Relaxed structures: amorphous Hf55Al45 oxynitride with 12% N

A learned potential made each cell by melting and quenching, and DFT then relaxed it at 0 K.

A cell of the glass, with its volume free (Al17Hf20N7O55), relaxed in r2SCAN+rVV10:
99
Lattice="10.6407 0 0 0 10.6407 0 0 0 10.6407" pbc="T T T"
O 8.915 1.832 0.061
O 7.23 3.984 0.177
Al 7.078 5.817 0.242
O 0.609 1.253 0.31
N 2.825 3.707 0.284
Al 10.114 5.881 0.354
Hf 1.678 7.671 0.407
Hf 4.36 2.268 0.779
Hf 8.387 8.435 0.85
Al 7.532 2.413 0.881
O 6.178 1.338 0.976
O 6.563 7.421 0.951
O 8.596 6 1.252
Hf 1.905 0.079 1.393
Al 4.892 7.98 1.355
O 0.86 6.062 1.525
Al 9.944 1.534 1.571
O 7.926 10.099 1.687
Hf 1.559 4.227 1.829
O 5.058 9.566 2.011
Al 6.366 0.024 2.199
O 1.799 8.822 2.173
O 0.033 0.077 2.423
N 0.33 2.815 2.438
O 3.097 1.33 2.5
O 8.332 2.379 2.471
O 4.95 3.063 2.571
O 4.311 6.949 2.706
O 9.364 8.007 2.651
O 6.954 5.001 3.24
Hf 8.421 6.285 3.338
O 2.728 4.544 3.414
Hf 0.221 9.049 3.647
Hf 6.717 3.118 3.661
O 6.336 0.911 3.759
O 9.907 4.946 3.857
Hf 3.6 2.416 4.129
O 6.93 7.719 4.081
Al 5.25 7.388 4.172
Hf 10.161 2.958 4.266
Hf 2.834 6.342 4.306
O 0.977 7.151 4.255
O 3.817 8.277 4.831
O 1.749 2.684 4.91
O 8.201 2.817 5.082
O 5.283 3.355 5.07
O 9.298 9.435 5.078
O 4.731 6.002 5.191
O 8.903 6.856 5.26
N 1.212 9.926 5.263
Al 5.913 0.502 5.394
Al 7.895 8.407 5.454
N 4.099 0.864 5.599
Hf 10.596 5.913 5.607
O 10.317 1.48 5.924
O 6.514 9.573 5.946
Hf 3.041 9.739 5.881
O 1.996 5.636 6.047
O 10.369 3.981 6.205
Al 5.044 4.657 6.26
Al 10.286 10.33 6.285
O 6.49 1.496 6.813
Hf 1.277 2.74 6.836
Hf 8.533 2.069 6.924
O 3.939 3.648 7.21
O 8.644 0.114 7.307
O 7.932 7.904 7.25
O 6.329 5.078 7.435
O 0.12 6.624 7.561
Hf 4.506 1.638 7.779
O 2.984 9.007 7.848
Al 1.783 5.921 7.884
O 0.209 9.561 7.895
N 2.293 1.209 8.01
O 3.617 6.289 7.971
Hf 6.884 9.787 8.024
Al 6.834 6.676 8.101
O 1.8 4.094 8.344
O 5.711 8.015 8.348
O 10.469 2.345 8.414
O 8.024 3.271 8.482
O 5.245 0.021 8.646
Hf 9.634 8.051 8.579
Al 1.778 10.105 8.608
Al 4.025 7.839 8.777
Al 6.506 4.01 9.081
Hf 3.774 4.644 9.257
N 5.018 2.909 9.418
O 8.013 6.304 9.363
Al 9.4 3.107 9.59
O 1.896 6.291 9.64
O 8.135 9.182 9.553
Hf 1.642 2.363 9.726
O 5.566 5.517 9.849
O 1.684 9.548 10.267
O 10.419 4.243 10.433
N 10.236 7.669 10.459
O 3.084 1.026 10.566
O 3.815 7.855 10.576

A cell of the glass, with its volume free (Al16Hf21N8O54), relaxed in r2SCAN+rVV10:
99
Lattice="10.5316 0 0 0 10.5316 0 0 0 10.5316" pbc="T T T"
O 8.43 1.438 0.046
Hf 9.767 10.118 0.087
Al 4.177 1.383 0.318
O 8.458 6.331 0.257
O 7.837 9.49 0.365
Al 1.667 0.82 0.578
Al 2.249 6.24 0.668
O 4.868 3.008 0.832
O 10.106 8.375 0.929
N 3.197 10.419 0.955
O 0.567 6.01 1.23
N 6.001 0.692 1.289
Hf 9.631 2.618 1.317
O 7.766 3.77 1.307
O 6.609 7.756 1.307
N 5.467 5.576 1.521
Al 4.812 7.412 1.468
N 0.121 0.829 1.597
Hf 7.483 5.798 1.938
Hf 6.387 2.556 2.139
O 3.209 6.703 2.05
Hf 6.798 9.604 2.303
O 2.459 3.819 2.596
Al 3.229 9.706 2.646
Hf 0.088 7.467 2.665
O 4.755 8.746 2.74
O 10.234 3.802 2.773
O 1.52 9.12 2.796
Hf 4.014 4.872 2.98
O 8.657 9.954 3.002
O 8.697 6.984 3.127
O 8.199 2.055 3.334
O 5.436 3.494 3.632
Hf 0.004 10.363 3.577
O 7.695 4.719 3.863
Al 8.978 3.552 3.978
O 0.723 6.056 3.95
O 3.575 0.137 4.116
Hf 1.292 4.105 4.199
O 6.447 0.022 4.273
O 1.031 1.413 4.316
O 6.086 6.801 4.318
O 10.474 8.508 4.583
N 3.252 5.61 4.738
Al 7.795 1.048 4.833
Hf 7.966 6.803 5.123
Al 2.75 1.287 5.245
Al 6.5 4.039 5.213
Al 4.992 10.324 5.235
O 2.614 3.028 5.335
Hf 4.413 7.202 5.34
N 10.053 3.432 5.383
O 9.368 0.511 5.615
O 6.984 2.36 5.722
Hf 1.151 7.055 5.66
O 2.682 8.397 5.672
Al 0.219 1.738 5.994
O 7.831 8.497 6.124
O 5.045 3.973 6.212
O 4.343 1.074 6.251
Al 3.296 4.402 6.318
O 9.771 6.631 6.313
O 5.112 8.928 6.32
O 1.44 5.112 6.425
N 7.544 5.226 6.378
O 1.648 0.549 6.507
Hf 9.849 4.727 6.996
Al 2.152 9.496 7.044
O 4.377 6.482 7.182
Hf 9.337 9.076 7.202
O 0.722 8.493 7.269
Hf 5.336 2.361 7.472
O 0.177 2.57 7.639
O 3.284 3.367 7.855
Al 7.036 5.115 8.118
O 7.171 1.594 8.196
Hf 4.914 8.049 8.324
O 3.244 9.243 8.39
O 8.521 4.136 8.51
O 9.28 0.08 8.562
Hf 9.062 2.217 8.748
O 5.903 3.919 8.741
O 0.374 5.257 8.803
O 8.995 7.974 8.914
O 6.513 9.074 8.927
O 6.364 6.485 9.142
O 4.915 1.16 9.247
Hf 1.805 3.646 9.161
Hf 6.729 0.374 9.774
O 1.133 10.157 9.876
Hf 10.328 6.778 9.98
O 1.714 7.568 10.128
Al 7.455 7.795 10.057
Al 2.683 9.08 10.11
O 10.504 2.965 10.159
N 2.964 4.972 10.162
Hf 4.912 4.743 10.267
O 4.265 7.971 10.348
O 2.52 2.147 10.358

A cell of the glass, with its volume free (Al17Hf20N7O55), relaxed in r2SCAN+rVV10:
99
Lattice="10.5303 0 0 0 10.5303 0 0 0 10.5303" pbc="T T T"
Hf 0.988 3.845 0.083
O 5.005 4.269 0.247
Al 6.846 4.39 0.22
O 2.276 7.024 0.23
Hf 3.979 8.355 0.359
N 2.081 1.916 0.484
Al 3.669 5.656 0.531
Al 7.494 7.927 0.454
O 10.052 2.577 0.58
O 7.436 1.456 0.809
O 4.588 1.317 1.289
O 0.046 5.227 1.266
Hf 0.921 7.968 1.306
O 2.547 4.525 1.413
O 9.354 7.762 1.484
O 7.569 9.491 1.484
O 9.887 0.38 1.721
O 4.364 6.713 1.747
O 2.276 9.408 1.672
N 7.687 4.04 1.865
O 7.011 7.015 1.979
O 4.994 9.142 1.991
Hf 6.202 0.298 2.126
Hf 8.838 2.177 2.151
Hf 3.196 2.619 2.165
Hf 8.693 5.826 2.304
Al 9.126 9.426 2.395
Al 1.189 5.124 2.718
Al 5.536 7.591 2.684
O 1.701 6.787 2.795
O 0.267 9.013 3.213
O 2.409 1.214 3.34
O 4.635 3.591 3.319
N 7.129 1.74 3.363
Al 1.862 10.021 3.416
Hf 6.638 3.735 3.728
O 2.003 3.775 3.667
O 10.244 5.382 3.696
O 9.977 2.719 3.891
O 8.465 9.935 3.985
N 7.803 5.461 4.179
Al 2.152 7.44 4.315
O 5.707 7.653 4.401
O 3.016 8.977 4.383
O 5.671 10.348 4.434
Hf 1.151 2.092 4.817
O 3.219 6.222 4.866
O 0.919 0.131 5.002
Hf 3.686 4.392 4.984
Hf 7.303 0.83 5.221
Hf 9.337 4.456 5.251
Hf 9.853 9.237 5.321
O 0.798 7.698 5.41
O 7.82 3.012 5.46
O 5.643 4.61 5.471
Hf 4.728 9.037 5.642
Hf 6.986 6.636 5.697
O 8.448 7.9 5.861
O 2.683 2.992 6.032
O 8.96 0.398 6.307
O 0.405 5.123 6.371
O 6.003 1.827 6.593
O 0.231 2.34 6.648
N 8.069 5.23 6.949
O 5.256 7.238 6.862
O 3.8 10.511 6.962
O 6.179 9.684 7.056
Hf 6.668 3.693 7.152
Hf 1.133 6.993 7.203
O 2.647 5.634 7.351
O 10.463 9.304 7.409
Al 10.261 0.765 7.512
Hf 1.472 3.839 7.545
Al 5.231 0.762 7.741
O 2.588 8.239 7.721
O 4.988 4.586 7.933
Al 4.228 6.288 7.929
Al 2.566 9.953 8.096
O 1.323 0.654 8.477
O 10.209 6.915 8.631
Al 6.707 9.316 8.736
Hf 8.919 5.249 8.796
N 10.519 4.071 8.903
Al 9.854 8.625 8.908
O 6.536 0.526 9.019
O 4.36 1.901 8.951
O 9.352 0.98 9.084
N 7.404 3.468 9.165
Al 4.352 3.627 9.243
O 2.638 3.986 9.291
O 8.191 8.593 9.338
Al 7.756 1.667 9.623
O 4.307 6.58 9.635
O 3.462 9.986 9.691
O 5.899 8.505 10.094
O 0.313 9.221 10.223
Al 3.591 1.082 10.34
O 7.78 5.968 10.373
Hf 0.385 0.752 10.507

A cell of the glass, with its volume free (Al18Hf21N8O57), relaxed in r2SCAN+rVV10:
104
Lattice="10.7516 0 0 0 10.7516 0 0 0 10.7516" pbc="T T T"
Hf 7.972 4.346 0.016
O 9.285 2.71 0.259
O 2.613 9.165 0.376
O 3.84 4.237 0.621
Hf 5.106 2.605 0.664
O 6.227 8.791 0.814
Hf 2.039 7.226 0.949
Hf 1.994 0.3 0.955
O 8.366 0.358 1.09
O 3.176 1.807 1.088
O 1.184 3.789 1.101
O 6.325 4.294 1.139
Hf 8.146 9.121 1.239
O 4.082 7.227 1.299
O 9.269 7.471 1.384
O 0.292 1.098 1.661
O 9.102 4.833 1.745
O 5.936 1.236 1.832
Hf 10.29 3.109 2.001
Al 2.705 3.392 2.025
Hf 4.8 5.381 2.041
Al 5.265 8.262 2.213
O 0.786 6.828 2.472
O 2.771 5.285 2.634
Al 9.759 6.336 2.706
O 6.25 6.85 2.69
O 4.379 3.269 2.768
O 1.981 10.381 2.876
Hf 7.446 1.129 3.011
O 7.986 9.785 3.179
O 1.658 2.552 3.457
N 4.778 9.342 3.509
N 9.479 1.958 3.616
Hf 0.422 0.733 3.706
N 7.06 3.051 3.867
O 10.408 4.81 3.857
Al 3.278 10.145 4.019
Al 5.376 3.517 4.138
O 5.043 5.265 4.211
Hf 1.624 5.61 4.245
O 8.874 7.194 4.16
Al 8.629 9.02 4.649
Hf 6.611 6.549 4.734
O 6.464 0.648 4.793
Hf 8.722 3.617 4.779
N 10.331 9.899 4.828
Al 5.823 9.757 4.929
O 3.412 0.917 5.001
O 2.407 9.104 5.128
Al 2.329 2.38 5.242
O 0.472 7.034 5.185
O 6.936 8.436 5.183
O 2.627 4.116 5.296
O 3.062 6.48 5.493
Al 0.785 8.737 5.603
O 0.765 1.504 5.783
O 5.168 3.356 5.875
N 7.809 5.374 5.851
Al 6.465 2.025 5.986
Al 4.127 5.039 6.013
Hf 9.621 6.256 6.19
O 4.709 9.67 6.315
O 8.276 10.025 6.306
Hf 9.618 0.746 6.388
N 8.24 2.379 6.382
O 5.393 6.464 6.551
Hf 3.454 8.094 6.604
O 10.174 4.433 6.667
Al 3.929 0.539 6.755
O 2.921 2.154 7.096
O 1.366 8.222 7.229
O 5.562 1.181 7.258
Al 9.069 3.453 7.663
O 2.607 10.538 7.716
O 3.65 4.849 7.831
O 10.455 10.323 7.839
N 9.019 7.237 7.906
Hf 6.967 6.22 8.133
Hf 1.207 1.378 8.161
O 10.093 2.104 8.173
Hf 8.425 9.335 8.206
Al 3.439 3.214 8.421
O 6.647 8.346 8.428
O 7.86 4.328 8.615
N 3.465 7.939 8.718
O 7.775 0.438 8.935
Al 5.981 1.168 8.977
Hf 1.708 9.142 8.994
Al 3.669 6.109 9.092
O 1.798 3.137 9.154
O 4.592 2.373 9.389
O 5.372 6.272 9.448
O 5.142 10.491 9.595
O 1.248 0.296 9.836
Hf 5.192 8.586 9.765
O 10.322 5.106 9.942
Hf 9.62 6.996 9.993
O 8.957 9.023 10.121
O 6.879 2.328 10.223
Al 1.163 4.411 10.2
O 2.287 5.81 10.196
O 7.759 6.271 10.197
O 0.703 7.838 10.244
Al 8.342 1.315 10.4

A cell of the glass, with its volume free (Al16Hf21N8O54), relaxed in r2SCAN+rVV10:
99
Lattice="10.4174 0 0 0 10.4174 0 0 0 10.4174" pbc="T T T"
O 6.014 3.096 0.022
O 9.789 9.09 0.09
Hf 0.509 2.892 0.155
O 6.017 9.369 0.498
Hf 9.459 7.07 0.625
Hf 6.271 7.337 0.593
Al 6.911 4.587 0.655
O 4.222 1.344 0.83
O 1.657 10.198 1.005
O 9.658 1.461 1.138
O 1.027 6.791 1.102
O 2.136 2.685 1.182
O 7.845 6.026 1.209
Hf 4.094 3.352 1.254
Al 10.305 10.238 1.293
O 10.006 4.222 1.364
O 6.899 0.958 1.747
O 5.5 4.966 1.803
O 2.991 5.47 1.837
Al 8.259 2.005 2.118
O 7.584 3.642 2.083
O 7.984 8.336 2.062
Hf 2.865 0.832 2.359
O 5.357 7.631 2.352
Hf 6.357 9.563 2.635
Al 4.332 6.249 2.773
Al 1.496 6.222 2.868
O 9.982 9.738 2.965
N 3.933 2.609 3.213
N 4.487 10.252 3.241
Hf 9.537 4.5 3.284
Al 6.362 4.433 3.353
Al 9.097 8.214 3.426
N 10.077 6.631 3.507
O 1.339 1.674 3.569
O 1.175 4.543 3.59
O 8.972 2.311 3.731
O 2.965 7.111 3.716
O 2.029 9.75 3.947
O 5.048 5.377 4.13
Al 0.566 0.213 4.162
O 7.739 5.215 4.19
N 7.039 0.027 4.446
Hf 5.203 1.399 4.473
O 6.41 3.045 4.529
Hf 2.385 3.177 4.524
Hf 3.649 8.871 4.606
Al 8.416 1.14 4.975
O 5.458 7.902 4.982
O 8.401 8.138 5.067
Al 9.352 6.537 5.471
N 9.962 0.338 5.619
O 3.674 1.892 5.661
O 9.522 4.596 5.727
O 3.067 4.759 5.651
Hf 4.541 6.168 5.929
Al 6.598 9.071 5.857
Hf 7.524 4.054 5.955
O 4.984 10.157 6.083
O 0.12 7.819 6.231
O 8.037 2.071 6.432
O 1.273 2.89 6.413
O 3.104 7.892 6.442
Al 9.439 9.192 6.443
O 5.788 4.803 6.687
O 8.311 6.167 7.023
Al 1.528 7.326 7.14
O 0.915 5.698 7.183
O 7.831 9.366 7.223
O 2.106 0.251 7.307
Hf 0.404 1.343 7.331
O 5.874 7.605 7.429
Hf 4.055 0.98 7.466
Hf 2.432 4.31 7.543
Hf 9.732 4.746 7.985
N 3.675 5.872 8.015
O 3.693 2.878 8.12
O 7.59 3.85 8.115
O 10.148 9.797 8.102
O 5.916 1.722 8.242
Al 7.781 2.056 8.215
Al 7.236 6.766 8.304
Hf 4.181 7.976 8.432
O 9.658 2.693 8.537
Hf 5.358 4.152 8.641
O 1.944 7.85 8.829
Al 8.601 9.527 9.031
N 3.949 9.994 9.047
O 1.151 1.353 9.334
O 1.201 4.417 9.317
Hf 1.873 9.918 9.337
O 7.874 0.696 9.399
O 9.487 6.044 9.401
O 7.774 7.983 9.535
N 6.343 5.723 9.574
O 3.782 4.466 10.064
Hf 5.856 0.81 10.229
Hf 2.575 6.045 10.257
O 4.176 7.314 10.342

A cell of the glass, with its volume free (Al17Hf20N7O55), relaxed in r2SCAN+rVV10:
99
Lattice="10.5592 0 0 0 10.5592 0 0 0 10.5592" pbc="T T T"
N 6.461 8.088 0.031
O 1.57 2.372 0.097
Al 3.802 4.931 0.064
O 9.836 9.573 0.06
O 9.605 4.728 0.348
O 3.913 6.677 0.508
Hf 7.833 6.651 0.477
Hf 0.423 0.608 0.649
Hf 1.074 4.214 0.788
O 9.331 1.575 0.936
Hf 10.513 7.84 0.972
O 4.308 2.085 1.288
O 1.247 6.353 1.347
Al 6.246 9.485 1.253
O 7.078 2.537 1.529
N 3.051 4.55 1.716
O 7.093 5.336 1.764
O 1.078 9.249 1.879
Hf 8.626 3.89 2.011
Al 2.895 6.379 1.972
Al 8.056 1.126 2.057
N 8.914 7.521 2.081
O 4.692 9.784 2.065
Hf 3.151 0.641 2.187
O 7.55 10.016 2.403
O 1.191 1.231 2.538
Al 4.105 3.358 2.534
O 0.142 3.765 2.507
O 8.861 2.135 3.297
O 3.143 7.532 3.252
O 6.007 7.785 3.261
O 5.373 4.126 3.534
Al 8.269 8.611 3.47
Al 4.468 8.754 3.557
O 3.635 2.064 3.671
Hf 6.506 5.858 3.801
O 2.807 9.978 3.793
Hf 1.231 8.581 3.856
N 8.199 4.633 4.02
Hf 0.267 2.35 4.064
O 9.847 9.471 4.081
O 6.581 1.382 4.542
O 2.958 4.438 4.705
N 0.746 6.74 4.806
O 8.035 7.271 4.835
Hf 7.81 2.828 5.096
O 4.812 9.632 5.112
O 0.151 4.09 5.169
Al 1.546 5.145 5.229
Hf 4.481 3.398 5.282
Hf 9.393 5.81 5.339
O 1.424 1.461 5.529
O 7.77 9.645 5.5
Al 9.352 10.478 5.484
Al 6.216 0.01 5.564
N 9.412 1.752 5.686
O 5.611 5.735 5.719
Hf 2.935 0.145 5.795
O 1.512 9.16 5.751
O 4.229 1.618 6.222
O 6.27 3.182 6.377
O 3.343 7.492 6.608
Al 7.983 8.134 6.616
Al 4.951 6.987 6.815
Hf 1.401 7.448 6.816
O 8.225 4.89 6.857
O 1.629 5.368 7.03
O 10.147 10.277 7.008
N 9.667 7.172 7.14
O 6.276 8.09 7.134
O 6.119 0.384 7.33
Hf 0.173 1.832 7.401
O 4.243 3.953 7.408
Al 5.274 1.961 7.638
O 2.702 0.053 7.838
O 1.986 2.595 7.941
Al 2.58 4.23 7.984
Hf 6.262 4.592 7.991
O 10.057 3.518 8.248
O 8.13 9.148 8.237
Hf 9.398 5.376 8.532
O 5.041 6.247 8.475
O 6.629 2.693 8.689
Hf 10.056 9.181 8.678
O 1.421 8.329 8.776
Hf 6.308 9.586 8.799
O 0.424 0.65 9.097
O 4.305 1.694 9.144
O 4.372 8.82 9.125
Al 2.757 9.448 9.131
Al 2.512 1.472 9.255
O 7.57 5.504 9.292
O 2.365 4.791 9.626
O 9.6 7.125 9.843
Al 4.953 7.337 9.869
O 5.289 4.233 10.149
O 2.558 0.019 10.545
O 6.404 0.216 10.506
Hf 5.804 2.285 10.497
